Relaxed point defects in InGdO3 (Ibca)

Each is one defect in a periodic cell, named by the atoms that it adds and removes. Nearby atoms may have rearranged, and its site needn't be the most stable one. Unless it was free, the lattice is the bulk crystal's, which may come from another functional.

One Gd vacancy (Gd15In16O48, net moment 6 μB), relaxed in r2SCAN:
79
Lattice="-10.4482 0 0 0 -10.5195 0 -10.4482 -10.5195 10.5245" pbc="T T T"
Gd -2.612 -10.245 0
Gd -7.836 -5.595 0
Gd -2.612 -4.843 0
Gd -5.146 -7.868 0.278
Gd -10.29 -2.501 0.366
O -7.421 -8.923 0.517
O -3.562 -6.565 1.188
O -8.759 -3.976 1.223
O -1.649 -1.297 1.222
O -4.119 -3.679 1.296
O -11.659 -8.92 1.364
O -9.368 -6.806 1.364
O -6.332 -1.568 1.413
O -4.16 -9.446 1.568
O -6.468 -6.524 1.645
O -11.646 -4.094 1.652
O -9.336 -11.753 1.953
In -7.832 -13.082 2.621
In -13.043 -7.849 2.643
In -10.107 -5.197 2.641
In -4.876 -5.249 2.593
In -2.591 -2.646 2.607
In -5.531 -10.663 2.67
In -10.825 -10.53 2.69
In -7.945 -7.837 2.678
O -3.954 -11.675 3.62
O -11.643 -6.384 3.65
O -6.439 -4.167 3.58
O -9.243 -9.349 3.678
O -6.404 -8.971 3.724
O -4.08 -6.841 3.893
O -14 -14.503 4.009
O -9.311 -14.219 3.962
O -11.634 -12.118 3.981
O -6.812 -11.849 4.146
O -12.094 -9.183 4.063
O -8.833 -6.564 4.112
Gd -5.188 -13.199 4.926
Gd -10.451 -7.88 4.987
Gd -7.836 -15.427 5.263
Gd -13.06 -10.847 5.263
Gd -7.836 -10.236 5.263
Gd -13.06 -5.569 5.263
Gd -15.67 -7.88 5.538
Gd -10.484 -13.199 5.599
O -8.86 -11.849 6.379
O -6.839 -6.564 6.413
O -12.121 -14.503 6.516
O -14.487 -12.118 6.544
O -14.027 -9.183 6.463
O -16.81 -14.219 6.563
O -11.593 -6.841 6.632
O -16.877 -9.349 6.847
O -9.268 -8.971 6.801
O -14.478 -16.904 6.876
O -9.234 -14.687 6.945
O -11.718 -11.675 6.905
In -18.176 -18.356 7.847
In -15.296 -10.53 7.835
In -13.078 -18.368 7.882
In -10.796 -15.768 7.932
In -16.014 -15.717 7.884
In -13.081 -13.165 7.918
In -18.288 -13.082 7.904
In -10.142 -10.663 7.855
O -16.785 -11.753 8.573
O -9.205 -17.043 8.88
O -14.475 -14.613 8.873
O -11.513 -9.446 8.957
O -9.34 -12.088 9.112
O -14.462 -19.439 9.161
O -16.753 -17.326 9.161
O -11.554 -14.199 9.229
O -12.111 -17.085 9.338
O -17.362 -14.495 9.302
O -14.023 -11.817 9.303
O -18.7 -19.442 10.008
Gd -10.526 -18.387 10.247
Gd -15.831 -13.02 10.159
